Relaxed structures from a DFT study of interstitial H in amorphous In-Ga-Zn oxide (In:Ga:Zn = 2:1:2)

They can include metastable forms and reference structures, such as a clean host or a free molecule. Learned potentials proposed many of the starting structures, and made any amorphous part.

A periodic cell (Ga14HIn28O91Zn28, charge +1), relaxed in HSE06:
162
Lattice="12.817 0 0 0 12.817 0 0 0 12.817" pbc="T T T"
O 2.185 5.951 0.096
Ga 3.246 7.482 0.072
Zn 8.346 7.926 0.067
O 2.34 9.028 0.149
In 3.51 1.732 0.2
Ga 0.698 12.725 0.151
O 5.911 8.981 0.376
Zn 10.665 10.952 0.643
O 7.041 11.812 0.628
O 7.593 6.238 0.75
O 8.838 9.652 0.726
O 2.306 3.318 0.917
O 11.932 12.453 0.949
O 11.93 9.442 0.957
O 2.171 0.403 1.142
O 12.2 2.792 1.152
Zn 10.947 7.773 1.168
O 4.154 11.11 1.301
O 9.155 1.402 1.381
O 5.251 1.797 1.362
Zn 11 4.386 1.361
O 12.025 6.09 1.428
Zn 5.871 7.247 1.361
Ga 5.883 10.521 1.379
Zn 11.133 1.187 1.663
Zn 2.985 5.08 1.727
O 3.949 7.097 1.774
Zn 8.278 12.45 1.984
Ga 0.989 2.989 2.083
Ga 2.908 11.963 2.314
O 9.569 7.763 2.54
O 9.763 11.214 2.534
Zn 0.095 9.644 2.616
Ga 5.589 2.988 2.675
Ga 8.852 9.54 2.687
O 4.458 4.452 2.769
In 8.159 5.7 2.76
O 7.024 10.073 2.799
O 1.317 11.163 2.781
O 7.273 3.723 2.852
O 9.901 4.241 2.952
O 1.159 8.114 3.003
O 1.279 4.687 3.055
In 0.203 6.402 3.244
O 6.439 7.049 3.275
Zn 3.057 8.254 3.254
In 8.774 2.293 3.351
O 7.679 0.454 3.612
O 10.674 1.186 3.577
O 1.237 2.038 3.634
O 4.138 9.71 3.93
O 3.287 12.592 3.97
In 4.921 5.83 4.199
In 10.708 11.955 4.223
In 6.07 9.069 4.291
O 5.342 2.283 4.375
O 12.129 10.265 4.423
Zn 12.277 1.736 4.523
Zn 10.129 7.586 4.468
Ga 0.825 11.515 4.495
O 9.108 9.228 4.649
In 3.423 1.663 4.778
Zn 1.165 3.793 4.806
O 8.892 6.071 4.752
O 11.659 6.306 4.804
O 3.41 7.018 4.794
In 10.276 4.492 5.038
Ga 7.411 12.339 5.159
O 12.501 12.774 5.2
O 8.745 2.968 5.423
O 12.132 3.441 5.418
Zn 6.671 3.192 5.534
O 6.133 11.015 5.495
In 3.844 11.141 5.475
O 6.251 5.173 5.609
O 9.209 11.956 5.666
O 2.683 3.294 5.764
Zn 7.535 6.707 5.904
O 1.732 10.815 5.896
O 6.319 8.16 6.072
O 3.847 0.319 6.455
O 7.257 0.753 6.527
O 0.993 7.695 6.537
In 9.588 10.05 6.482
In 0.137 9.579 6.576
In 3.096 7.597 6.767
O 10.978 8.178 6.849
In 12.264 6.345 6.899
In 9.014 1.599 7.141
O 3.88 9.622 7.108
O 11.036 1.628 7.157
O 10.682 4.787 7.186
O 11.397 10.878 7.239
Zn 12.059 12.765 7.214
O 5.911 3.094 7.349
O 3.857 5.782 7.442
In 6.016 9.721 7.449
In 5.484 1.042 7.535
Ga 11.913 3.246 7.456
O 0.597 4.535 7.491
In 2.688 4.074 7.688
In 5.857 5.165 7.696
O 7.794 6.248 7.841
H 10.742 8.262 7.822
Zn 2.534 0.675 7.86
O 8.156 9.875 7.958
O 0.693 0.657 8.209
O 5.787 11.692 8.307
O 3.409 2.323 8.499
In 9.134 4.824 8.581
O 8.578 2.914 8.713
O 0.666 9.709 8.788
O 2.766 7.86 8.983
In 2.851 9.989 8.965
O 12.351 6.456 9.099
O 6.069 8.338 9.053
Zn 7.66 11.503 9.06
O 8.896 0.163 9.233
In 8.157 8.015 9.223
Zn 11.523 10.228 9.166
O 10.309 8.694 9.3
O 2.846 12.076 9.286
O 12.017 3.364 9.369
Ga 0.366 4.814 9.548
O 5.845 1.258 9.599
Zn 0.929 7.847 9.554
O 2.222 4.931 9.719
O 5.333 4.973 9.666
Zn 3.829 6.317 9.822
In 4.788 3.018 9.913
Zn 7.745 1.677 9.95
O 11.695 11.938 9.972
In 0.884 12.54 10.056
O 9.192 6.072 10.19
In 4.933 12.128 10.218
In 10.979 7.248 10.586
Ga 10.169 12.711 10.587
O 4.074 10.197 10.714
O 6.798 11.111 10.791
In 5.66 8.837 11.045
O 7.837 8.728 11.189
O 0.064 7.811 11.374
O 10.389 1.516 11.463
In 12.066 2.72 11.458
O 0.171 4.587 11.493
O 4.397 7.212 11.493
O 0.671 1.186 11.579
O 3.747 3.164 11.593
Zn 2.277 4.343 11.735
O 7.466 1.9 11.832
O 1.243 11.293 11.876
O 9.611 11.52 11.856
O 4.5 0.189 11.995
Zn 8.872 5.496 12.123
Ga 8.019 10.625 12.095
O 10.119 7.038 12.426
Zn 0.554 9.43 12.428
Zn 3.188 10.697 12.412
Ga 9.058 2.256 12.578
O 9.83 3.925 12.631
Zn 0.299 6.24 12.621
Zn 6.225 0.726 12.806

A periodic cell (Ga14HIn28O91Zn28, charge +1), relaxed in r2SCAN:
162
Lattice="12.817 0 0 0 12.817 0 0 0 12.817" pbc="T T T"
Zn 6.19 0.847 0.028
In 3.484 1.767 0.141
O 2.219 5.968 0.087
Ga 3.269 7.505 0.06
O 2.338 9.039 0.114
Ga 0.695 12.761 0.141
Zn 8.379 7.937 0.248
O 5.995 8.996 0.366
O 8.81 9.721 0.676
Zn 10.706 10.999 0.671
O 6.945 11.934 0.73
O 7.629 6.239 0.796
O 2.302 3.36 0.861
O 11.946 9.486 0.896
O 11.948 12.496 0.974
O 2.166 0.455 1.131
O 12.219 2.814 1.156
Zn 11.041 7.783 1.195
O 4.108 11.087 1.278
O 9.162 1.401 1.397
O 5.182 1.816 1.395
Zn 11.039 4.426 1.379
O 12.09 6.101 1.444
Zn 5.889 7.263 1.389
Ga 5.818 10.507 1.428
Zn 11.146 1.228 1.685
Zn 3.011 5.099 1.712
O 3.979 7.135 1.763
Ga 1.026 2.999 2.071
Zn 8.268 12.487 2.054
Ga 2.893 12.001 2.28
O 9.767 11.255 2.543
O 9.744 7.936 2.617
Zn 0.097 9.663 2.561
Ga 5.558 2.998 2.713
Ga 8.866 9.601 2.727
O 1.307 11.187 2.73
O 7.265 3.684 2.829
O 4.462 4.485 2.783
In 8.141 5.637 2.8
O 7.032 10.142 2.767
O 9.902 4.215 2.934
O 1.337 4.678 3.048
O 1.214 8.178 2.97
Zn 3.118 8.302 3.243
In 0.307 6.434 3.268
O 6.476 7.042 3.291
In 8.781 2.294 3.377
O 10.704 1.21 3.602
O 1.301 2.023 3.611
O 7.685 0.455 3.679
O 4.302 9.658 3.913
O 3.306 12.554 3.952
In 4.908 5.865 4.243
O 12.101 10.296 4.344
In 10.72 11.993 4.261
O 5.333 2.274 4.407
In 6.299 9.067 4.362
Zn 12.356 1.717 4.511
Ga 0.843 11.504 4.462
Zn 10.188 7.674 4.572
O 8.959 6.104 4.722
O 8.733 9.241 4.669
In 3.394 1.639 4.763
Zn 1.179 3.831 4.813
O 11.742 6.166 4.765
O 3.305 6.985 4.751
In 10.328 4.48 5.015
Ga 7.429 12.302 5.21
O 12.556 12.772 5.221
O 8.753 2.963 5.443
O 12.178 3.387 5.427
In 3.864 11.08 5.435
Zn 6.675 3.132 5.585
O 6.296 5.121 5.573
O 6.164 10.978 5.559
O 9.229 11.946 5.734
O 2.668 3.265 5.782
O 1.735 10.717 5.827
Zn 7.573 6.667 5.86
O 6.237 8.019 6.13
O 3.84 0.27 6.449
O 10.961 8.254 6.381
O 7.227 0.766 6.527
In 0.046 9.531 6.478
In 9.606 9.956 6.483
O 0.981 7.677 6.56
In 3.078 7.588 6.746
In 12.163 6.423 6.879
In 9.04 1.526 7.121
O 3.877 9.615 7.105
O 11.06 1.603 7.183
O 10.702 4.769 7.153
O 11.396 10.891 7.248
Zn 12.072 12.741 7.228
O 5.884 3.095 7.407
Ga 11.954 3.231 7.44
O 3.87 5.765 7.373
O 0.601 4.536 7.513
In 5.994 9.663 7.47
In 5.457 1.022 7.552
In 2.691 4.066 7.699
In 5.875 5.193 7.665
Zn 2.519 0.673 7.826
O 7.883 6.131 7.787
O 8.134 9.794 7.944
O 0.687 0.706 8.207
O 5.838 11.638 8.376
O 3.421 2.291 8.508
In 9.242 4.699 8.626
O 8.562 2.825 8.706
O 0.645 9.705 8.783
In 2.815 9.991 8.948
O 2.78 7.85 8.982
In 8.186 7.846 9.032
O 12.315 6.501 9.067
O 6.091 8.264 9.074
Zn 11.495 10.177 9.14
Zn 7.704 11.394 9.095
O 8.885 0.086 9.263
O 2.848 12.088 9.27
O 11.931 3.431 9.371
Ga 0.351 4.853 9.512
Zn 0.928 7.844 9.516
O 10.168 8.821 9.543
O 5.857 1.224 9.623
O 2.228 4.967 9.708
O 5.357 5.033 9.652
Zn 3.857 6.353 9.825
In 4.851 3.05 9.86
Zn 7.757 1.621 9.964
O 11.696 11.897 9.997
In 0.876 12.549 10.046
O 9.27 5.99 10.195
In 4.917 12.128 10.221
In 10.983 7.268 10.605
Ga 10.203 12.737 10.586
O 4.083 10.199 10.7
O 6.88 10.886 10.865
In 5.705 8.861 11.044
H 8.652 8.992 11.006
O 7.944 8.333 11.131
O 10.389 1.562 11.427
O 0.093 7.81 11.361
In 12.062 2.781 11.473
O 0.191 4.638 11.47
O 4.445 7.229 11.501
O 0.674 1.222 11.566
O 3.807 3.214 11.558
Zn 2.311 4.381 11.694
O 7.477 1.903 11.844
O 1.256 11.322 11.873
O 4.515 0.181 12.013
O 9.6 11.709 11.982
Zn 8.921 5.518 12.137
Ga 7.985 10.948 12.322
Zn 0.561 9.45 12.367
Zn 3.176 10.708 12.381
O 10.136 7.061 12.484
Ga 9.079 2.264 12.591
O 9.871 3.933 12.648
Zn 0.331 6.263 12.619

A periodic cell (Ga14HIn28O91Zn28, charge +1), relaxed in HSE06:
162
Lattice="12.817 0 0 0 12.817 0 0 0 12.817" pbc="T T T"
Zn 6.214 0.861 0.022
O 2.217 5.952 0.08
Ga 3.272 7.479 0.054
O 2.335 9.004 0.107
Ga 0.715 12.745 0.139
In 3.499 1.758 0.16
Zn 8.366 7.933 0.251
O 5.979 8.993 0.368
O 8.795 9.714 0.676
Zn 10.728 11.005 0.696
O 6.951 11.939 0.741
O 7.622 6.239 0.821
O 2.314 3.339 0.886
O 11.957 9.481 0.907
O 11.98 12.498 0.991
O 2.191 0.432 1.121
O 12.222 2.82 1.16
Zn 11.025 7.786 1.171
O 4.116 11.092 1.283
O 9.162 1.418 1.396
O 5.204 1.849 1.375
Zn 11.025 4.415 1.364
O 12.078 6.1 1.423
Zn 5.882 7.265 1.399
Ga 5.828 10.51 1.417
Zn 11.151 1.231 1.668
Zn 3.006 5.084 1.715
O 3.969 7.129 1.763
Ga 1.018 3.006 2.075
Zn 8.274 12.5 2.067
Ga 2.907 11.999 2.297
O 9.762 11.248 2.541
O 9.75 7.945 2.608
Zn 0.118 9.658 2.57
Ga 5.554 3.01 2.707
Ga 8.861 9.596 2.73
O 1.33 11.18 2.747
O 4.479 4.506 2.781
In 8.128 5.631 2.807
O 7.025 10.129 2.766
O 7.26 3.686 2.888
O 9.896 4.221 2.94
O 1.325 4.689 3.046
O 1.199 8.154 3
In 0.273 6.422 3.239
O 6.471 7.05 3.301
Zn 3.107 8.295 3.262
In 8.799 2.298 3.37
O 10.701 1.196 3.588
O 1.283 2.035 3.613
O 7.702 0.47 3.696
O 4.285 9.67 3.933
O 3.296 12.567 3.973
In 4.906 5.89 4.226
In 10.735 11.985 4.238
O 12.111 10.305 4.344
O 5.313 2.27 4.386
In 6.278 9.09 4.363
Zn 12.342 1.718 4.502
Ga 0.845 11.506 4.468
Zn 10.174 7.674 4.565
O 8.944 6.102 4.72
O 8.74 9.226 4.664
In 3.403 1.636 4.801
Zn 1.172 3.82 4.803
O 11.746 6.168 4.765
O 3.331 7.003 4.785
In 10.329 4.501 5.006
Ga 7.466 12.289 5.212
O 12.551 12.772 5.21
O 8.757 2.983 5.426
O 12.158 3.392 5.42
In 3.858 11.088 5.448
Zn 6.669 3.174 5.512
O 6.262 5.148 5.575
O 6.163 10.998 5.555
O 9.255 11.888 5.681
O 2.653 3.257 5.787
O 1.733 10.722 5.831
Zn 7.549 6.677 5.858
O 6.251 8.063 6.123
O 10.976 8.257 6.372
O 3.864 0.277 6.473
In 0.053 9.543 6.484
In 9.615 9.942 6.47
O 7.303 0.698 6.579
O 0.984 7.7 6.603
In 3.081 7.599 6.766
In 12.166 6.439 6.871
In 9.042 1.612 7.104
O 3.881 9.627 7.116
O 11.055 1.619 7.182
O 10.689 4.783 7.15
O 11.399 10.879 7.248
Zn 12.068 12.748 7.211
O 5.922 3.061 7.334
Ga 11.943 3.256 7.419
O 3.867 5.775 7.4
In 5.512 1.005 7.531
O 0.591 4.568 7.484
In 6.001 9.684 7.467
In 2.668 4.093 7.686
In 5.857 5.137 7.656
O 7.843 6.141 7.792
Zn 2.545 0.684 7.879
O 8.145 9.8 7.926
O 0.7 0.623 8.22
O 5.851 11.637 8.397
O 3.399 2.34 8.497
In 9.21 4.732 8.598
O 8.576 2.853 8.709
O 0.661 9.733 8.811
O 2.78 7.864 8.984
In 8.17 7.864 9.021
In 2.834 9.991 8.959
O 12.306 6.501 9.06
O 6.096 8.307 9.072
Zn 11.479 10.18 9.135
Zn 7.722 11.39 9.103
O 8.886 0.085 9.327
O 11.991 3.405 9.341
O 2.866 12.077 9.298
Ga 0.349 4.863 9.498
Zn 0.916 7.858 9.499
O 10.148 8.81 9.528
O 5.846 1.239 9.597
O 5.345 4.979 9.632
O 2.214 4.976 9.698
Zn 3.86 6.341 9.81
In 4.806 3.021 9.876
Zn 7.755 1.624 9.953
O 11.681 11.872 10.043
In 0.868 12.481 10.046
O 9.276 5.988 10.175
In 4.923 12.126 10.225
In 10.965 7.273 10.588
Ga 10.206 12.741 10.627
O 4.1 10.202 10.712
O 6.914 10.861 10.881
In 5.704 8.856 11.047
H 8.561 8.979 11.024
O 7.904 8.277 11.127
O 0.069 7.795 11.35
O 10.416 1.579 11.443
In 12.111 2.739 11.412
O 0.682 1.178 11.548
O 0.186 4.608 11.456
O 4.444 7.224 11.489
O 3.765 3.184 11.558
Zn 2.294 4.37 11.687
O 7.498 1.913 11.834
O 1.26 11.3 11.879
O 4.553 0.216 11.992
O 9.607 11.746 12.044
Zn 8.904 5.53 12.119
Ga 8 10.962 12.341
Zn 0.558 9.426 12.365
Zn 3.174 10.669 12.396
O 10.119 7.073 12.459
Ga 9.088 2.28 12.588
Zn 0.328 6.244 12.598
O 9.82 3.956 12.672

A periodic cell (Ga14HIn28O91Zn28, charge +1), relaxed in r2SCAN:
162
Lattice="12.817 0 0 0 12.817 0 0 0 12.817" pbc="T T T"
Zn 6.239 0.738 0.001
In 3.548 1.783 0.144
O 2.193 5.949 0.13
Ga 3.267 7.465 0.116
Zn 8.365 7.932 0.108
Ga 0.7 12.742 0.181
O 2.355 9.008 0.251
O 5.862 8.979 0.41
O 7.029 11.815 0.606
O 8.851 9.661 0.749
Zn 10.639 10.956 0.72
O 7.602 6.266 0.804
O 2.331 3.353 0.869
O 11.929 9.455 0.876
O 11.895 12.479 0.913
O 2.16 0.529 1.141
O 12.226 2.794 1.119
Zn 10.979 7.783 1.202
O 4.154 11.163 1.312
O 9.144 1.4 1.379
O 5.251 1.781 1.391
Zn 11.018 4.396 1.363
O 12.048 6.094 1.446
Zn 5.878 7.28 1.432
Ga 5.864 10.535 1.391
Zn 11.125 1.221 1.641
Zn 3.01 5.081 1.757
O 3.95 7.087 1.836
Ga 1.027 2.989 2.047
Zn 8.243 12.452 1.976
Ga 2.887 12.037 2.242
Zn 0.104 9.684 2.509
O 1.272 11.221 2.585
O 9.741 11.251 2.551
Ga 5.564 2.966 2.727
O 9.722 7.886 2.656
Ga 8.843 9.577 2.727
O 4.441 4.433 2.843
In 8.141 5.66 2.804
O 7.017 10.151 2.771
O 7.251 3.695 2.881
O 9.9 4.225 2.943
O 1.307 4.689 3.019
In 0.262 6.434 3.245
O 1.133 8.233 3.217
O 6.458 7.042 3.318
Zn 3.078 8.299 3.289
In 8.776 2.293 3.365
O 7.715 0.434 3.636
O 10.71 1.234 3.569
O 1.282 2.059 3.617
O 4.252 9.682 3.938
O 2.983 12.553 4.014
O 12.076 10.364 4.205
In 10.73 12.024 4.214
In 4.89 5.866 4.259
Ga 1.03 11.703 4.345
O 5.317 2.198 4.411
In 6.263 9.095 4.353
Zn 12.328 1.763 4.5
Zn 10.143 7.649 4.566
O 8.688 9.24 4.676
In 3.349 1.676 4.785
Zn 1.145 3.881 4.798
O 8.924 6.093 4.757
O 11.765 6.149 4.807
O 3.272 6.973 4.788
In 10.31 4.496 5.032
Ga 7.46 12.314 5.187
O 12.604 12.802 5.155
O 8.756 2.966 5.443
O 12.159 3.408 5.447
O 6.155 11.02 5.533
In 3.845 11.086 5.472
Zn 6.651 3.135 5.587
O 6.285 5.128 5.595
O 2.661 3.349 5.745
O 1.713 10.684 5.696
O 9.268 11.949 5.723
Zn 7.548 6.718 5.89
In 12.799 9.486 5.997
O 6.178 8.046 6.113
O 10.953 8.266 6.284
O 3.787 0.29 6.441
O 7.265 0.786 6.506
In 9.602 9.961 6.469
O 0.94 7.807 6.732
In 3.055 7.622 6.766
In 12.162 6.455 6.921
In 9.069 1.568 7.133
O 3.87 9.629 7.121
Zn 12.121 12.717 7.119
O 11.103 1.594 7.181
O 10.676 4.798 7.195
O 11.511 10.825 7.172
O 5.803 3.088 7.392
Ga 11.931 3.271 7.44
O 3.861 5.809 7.41
In 5.467 0.976 7.505
O 0.585 4.604 7.497
In 6.01 9.674 7.463
In 2.667 4.116 7.672
In 5.869 5.218 7.676
O 7.826 6.276 7.826
Zn 2.505 0.664 7.917
O 8.149 9.86 7.946
O 0.672 0.42 8.296
O 5.803 11.673 8.292
O 3.292 2.332 8.513
In 9.135 4.833 8.601
O 8.564 2.913 8.686
Zn 11.661 10.009 8.936
O 2.772 7.859 9.003
In 2.922 9.974 9.013
Zn 7.679 11.491 9.01
O 12.337 6.516 9.111
O 6.081 8.306 9.082
O 8.896 0.182 9.174
In 8.205 8.032 9.236
O 2.974 12.079 9.295
O 12.037 3.375 9.35
O 10.293 8.754 9.395
O 0.779 9.936 9.352
Ga 0.367 4.861 9.528
O 5.831 1.248 9.575
Zn 0.954 7.886 9.615
O 2.232 4.981 9.721
O 5.356 5.021 9.652
In 4.786 3.045 9.807
Zn 3.835 6.324 9.824
Zn 7.697 1.729 9.914
In 0.964 12.241 10.078
O 9.175 6.084 10.226
O 11.577 11.731 10.187
In 4.984 12.127 10.243
In 10.978 7.272 10.626
Ga 10.017 12.782 10.615
O 4.121 10.183 10.782
O 6.865 11.156 10.76
H 11.522 11.221 11.013
In 5.673 8.78 11.079
O 7.839 8.74 11.235
O 10.387 1.56 11.438
In 12.154 2.67 11.404
O 0.093 7.756 11.422
O 0.662 1.062 11.499
O 0.199 4.576 11.479
O 4.392 7.174 11.521
O 3.823 3.232 11.553
Zn 2.326 4.385 11.715
O 7.485 1.866 11.81
O 9.596 11.569 11.908
O 4.52 0.193 12.018
O 1.275 11.26 11.991
Zn 8.858 5.519 12.149
Ga 8.016 10.62 12.106
Zn 0.6 9.382 12.404
O 10.123 7.035 12.481
Zn 3.216 10.65 12.454
Ga 9.054 2.285 12.586
Zn 0.303 6.192 12.638
O 9.798 3.955 12.676

A periodic cell (Ga14HIn28O91Zn28, charge +1), relaxed in HSE06:
162
Lattice="12.817 0 0 0 12.817 0 0 0 12.817" pbc="T T T"
O 2.192 5.935 0.12
Ga 3.27 7.443 0.104
Zn 8.362 7.948 0.107
In 3.552 1.773 0.164
O 2.364 8.985 0.21
Ga 0.71 12.732 0.176
O 5.862 8.981 0.407
O 7.034 11.822 0.619
Zn 10.649 10.952 0.731
O 7.608 6.276 0.823
O 8.842 9.674 0.751
O 2.339 3.335 0.901
O 11.943 9.453 0.883
O 11.914 12.479 0.921
O 2.176 0.502 1.131
O 12.226 2.801 1.154
Zn 10.975 7.784 1.183
O 4.161 11.165 1.313
O 9.148 1.412 1.382
O 5.264 1.81 1.371
Zn 11.007 4.384 1.365
O 12.039 6.088 1.433
Zn 5.877 7.284 1.438
Ga 5.872 10.537 1.386
Zn 11.132 1.22 1.639
Zn 3.006 5.072 1.758
O 3.947 7.086 1.824
Zn 8.251 12.457 1.992
Ga 1.022 3 2.065
Ga 2.897 12.031 2.258
Zn 0.122 9.678 2.52
O 1.293 11.212 2.608
O 9.746 11.248 2.556
Ga 5.556 2.974 2.72
O 9.747 7.913 2.652
Ga 8.846 9.578 2.732
O 4.463 4.459 2.834
In 8.119 5.644 2.813
O 7.014 10.135 2.769
O 7.246 3.686 2.929
O 9.883 4.226 2.952
O 1.301 4.7 3.031
In 0.233 6.424 3.231
O 1.134 8.196 3.182
O 6.455 7.044 3.323
Zn 3.076 8.293 3.301
In 8.789 2.287 3.368
O 10.707 1.214 3.569
O 1.272 2.066 3.628
O 7.722 0.443 3.652
O 4.246 9.689 3.955
O 2.987 12.558 4.028
In 4.892 5.886 4.245
O 12.1 10.365 4.218
In 10.747 12.01 4.206
O 5.291 2.196 4.387
In 6.254 9.116 4.358
Ga 1.032 11.695 4.359
Zn 12.318 1.757 4.499
Zn 10.128 7.65 4.562
O 8.69 9.228 4.676
In 3.352 1.666 4.817
Zn 1.138 3.867 4.8
O 8.908 6.092 4.75
O 11.763 6.146 4.804
O 3.302 6.99 4.815
In 10.302 4.511 5.026
Ga 7.491 12.299 5.191
O 12.603 12.796 5.155
O 8.758 2.975 5.435
O 12.137 3.41 5.44
Zn 6.644 3.163 5.523
O 6.157 11.032 5.532
In 3.843 11.084 5.484
O 6.255 5.146 5.596
O 1.717 10.684 5.707
O 9.287 11.893 5.681
O 2.64 3.325 5.764
Zn 7.527 6.715 5.899
In 12.8 9.498 6.018
O 6.197 8.085 6.11
O 10.963 8.268 6.28
O 3.809 0.288 6.458
O 7.327 0.727 6.548
In 9.604 9.944 6.463
O 0.941 7.813 6.721
In 3.056 7.626 6.781
In 12.164 6.466 6.909
In 9.065 1.633 7.142
O 3.875 9.631 7.134
Zn 12.119 12.727 7.122
O 11.091 1.608 7.186
O 10.664 4.813 7.191
O 11.508 10.818 7.175
O 5.828 3.049 7.322
Ga 11.918 3.289 7.42
O 3.855 5.809 7.431
In 5.512 0.958 7.485
O 0.573 4.622 7.478
In 6.018 9.685 7.466
In 2.646 4.132 7.668
In 5.851 5.155 7.668
O 7.782 6.264 7.835
Zn 2.525 0.666 7.949
O 8.16 9.864 7.941
O 0.685 0.382 8.302
O 5.811 11.67 8.3
O 3.264 2.365 8.513
In 9.12 4.864 8.586
O 8.563 2.949 8.694
Zn 11.65 10.027 8.945
O 2.769 7.869 9
In 2.933 9.972 9.023
Zn 7.694 11.502 9.006
O 12.327 6.517 9.101
O 6.096 8.338 9.091
O 8.899 0.204 9.201
In 8.198 8.051 9.243
O 12.058 3.369 9.324
O 2.982 12.067 9.315
O 10.285 8.753 9.395
O 0.784 9.936 9.353
Ga 0.357 4.868 9.515
O 5.82 1.26 9.551
O 5.333 4.958 9.632
Zn 0.949 7.89 9.611
O 2.211 4.988 9.714
In 4.737 3.008 9.829
Zn 3.836 6.308 9.808
Zn 7.69 1.739 9.91
In 0.968 12.216 10.077
O 9.175 6.099 10.208
O 11.57 11.738 10.191
In 5 12.124 10.244
In 10.97 7.279 10.612
Ga 10.015 12.794 10.632
O 4.143 10.184 10.78
O 6.891 11.199 10.768
H 11.499 11.237 11.016
In 5.67 8.77 11.084
O 7.824 8.754 11.235
In 12.174 2.642 11.344
O 10.402 1.572 11.45
O 0.076 7.74 11.415
O 0.656 1.041 11.489
O 0.186 4.546 11.465
O 4.397 7.164 11.508
O 3.774 3.199 11.556
Zn 2.301 4.371 11.711
O 7.502 1.874 11.806
O 9.612 11.571 11.916
O 4.539 0.223 11.996
O 1.277 11.254 11.986
Zn 8.854 5.532 12.143
Ga 8.022 10.636 12.11
Zn 0.6 9.367 12.403
O 10.112 7.053 12.458
Zn 3.219 10.634 12.455
Ga 9.06 2.296 12.59
Zn 0.3 6.173 12.626
O 9.766 3.969 12.694
Zn 6.251 0.746 12.808

A periodic cell (Ga14HIn28O91Zn28, charge -1), relaxed in r2SCAN:
162
Lattice="12.817 0 0 0 12.817 0 0 0 12.817" pbc="T T T"
O 2.205 5.967 0.125
Ga 3.279 7.495 0.1
Zn 8.429 7.926 0.123
In 3.477 1.736 0.202
O 2.378 9.05 0.152
Ga 0.695 12.722 0.165
O 5.855 8.989 0.404
O 7.031 11.816 0.633
Zn 10.67 10.944 0.652
O 7.643 6.264 0.792
O 8.874 9.664 0.773
O 2.295 3.344 0.923
O 11.966 9.458 0.902
O 11.927 12.459 0.958
O 2.145 0.435 1.18
O 12.2 2.813 1.167
Zn 11.014 7.775 1.183
O 4.155 11.143 1.309
O 9.161 1.381 1.406
O 5.219 1.756 1.381
Zn 10.992 4.421 1.38
Zn 5.908 7.276 1.394
Ga 5.869 10.521 1.416
O 12.071 6.08 1.451
Zn 11.143 1.202 1.672
Zn 3.002 5.092 1.754
O 3.979 7.096 1.802
Zn 8.275 12.426 2
Ga 0.993 3.007 2.109
Ga 2.886 11.964 2.302
Zn 0.073 9.632 2.592
O 9.797 11.24 2.559
Ga 5.571 2.963 2.687
O 9.804 7.906 2.669
Ga 8.891 9.572 2.736
O 1.302 11.136 2.713
O 7.271 3.663 2.816
O 4.471 4.45 2.787
In 8.139 5.638 2.812
O 7.049 10.14 2.785
O 9.9 4.208 2.967
O 1.21 8.147 2.983
O 1.321 4.682 3.082
In 0.263 6.423 3.275
O 6.48 7.056 3.285
Zn 3.114 8.283 3.275
In 8.789 2.266 3.384
O 7.698 0.421 3.642
O 10.727 1.206 3.596
O 1.274 2.037 3.647
O 4.287 9.66 3.935
O 3.138 12.526 4.014
In 4.926 5.857 4.236
In 10.783 11.98 4.236
O 5.326 2.208 4.367
In 6.302 9.065 4.362
O 12.154 10.285 4.371
Ga 0.923 11.521 4.465
Zn 12.328 1.733 4.574
Zn 10.177 7.647 4.6
O 8.745 9.215 4.694
In 3.376 1.643 4.769
O 8.918 6.098 4.751
O 11.732 6.156 4.8
O 3.319 6.966 4.772
Zn 1.149 3.838 4.857
In 10.283 4.486 5.07
Ga 7.494 12.296 5.199
O 12.6 12.77 5.212
O 8.728 2.95 5.446
Zn 6.642 3.146 5.542
O 12.145 3.414 5.458
O 6.32 5.119 5.534
O 6.19 10.991 5.545
In 3.888 11.068 5.474
O 9.286 11.914 5.674
O 2.67 3.281 5.781
O 1.765 10.691 5.842
Zn 7.556 6.68 5.985
O 6.189 8.035 6.131
O 3.847 0.27 6.433
O 11.007 8.251 6.395
In 0.085 9.514 6.483
In 9.628 9.983 6.492
O 7.316 0.71 6.568
O 1.024 7.655 6.6
In 3.147 7.558 6.776
In 12.218 6.364 6.899
O 3.919 9.601 7.136
In 9.035 1.635 7.229
O 11.065 1.612 7.164
O 10.633 4.778 7.232
H 9.729 7.51 7.192
Zn 12.064 12.746 7.224
O 5.761 3.011 7.302
O 11.441 10.885 7.25
O 3.952 5.733 7.398
In 5.503 0.954 7.527
Ga 11.885 3.263 7.5
O 0.601 4.549 7.508
O 8.842 7.196 7.508
In 6.061 9.675 7.481
In 2.718 4.075 7.702
In 5.978 5.09 7.745
Zn 2.541 0.652 7.818
O 8.175 10.038 7.978
O 0.713 0.638 8.185
O 5.769 11.677 8.307
In 8.762 5.007 8.39
O 3.299 2.29 8.572
O 8.651 2.952 8.793
O 0.707 9.696 8.794
O 2.819 7.827 9.001
In 2.85 9.983 8.962
O 12.351 6.467 9.092
O 6.217 8.303 9.094
Zn 7.663 11.612 9.054
Zn 11.614 10.265 9.174
O 8.924 0.225 9.264
In 8.343 8.278 9.32
O 2.875 12.084 9.286
O 12.112 3.303 9.399
Ga 0.378 4.816 9.539
Zn 0.958 7.828 9.526
O 5.87 1.235 9.612
O 10.376 8.89 9.57
O 5.256 4.925 9.706
O 2.229 4.957 9.74
Zn 3.843 6.291 9.846
In 4.754 2.964 9.909
Zn 7.756 1.765 9.982
O 11.73 11.995 9.996
In 0.923 12.59 10.064
O 9.115 6.143 10.155
In 4.94 12.121 10.227
In 11 7.229 10.579
Ga 10.187 12.733 10.614
O 4.096 10.174 10.716
O 6.823 11.164 10.787
In 5.681 8.806 11.062
O 7.847 8.807 11.309
O 0.122 7.798 11.369
O 10.406 1.527 11.524
In 12.08 2.746 11.498
O 0.175 4.627 11.506
O 4.425 7.184 11.52
O 0.717 1.216 11.618
O 3.752 3.18 11.621
Zn 2.288 4.372 11.744
O 7.451 1.895 11.872
O 1.279 11.309 11.883
O 9.607 11.565 11.901
O 4.462 0.165 12.013
Zn 8.878 5.51 12.045
Ga 8.021 10.648 12.12
Zn 0.594 9.43 12.389
Zn 3.221 10.724 12.407
O 10.167 7.005 12.456
Ga 9.051 2.265 12.614
Zn 0.317 6.264 12.635
O 9.804 3.949 12.668
Zn 6.204 0.712 12.815
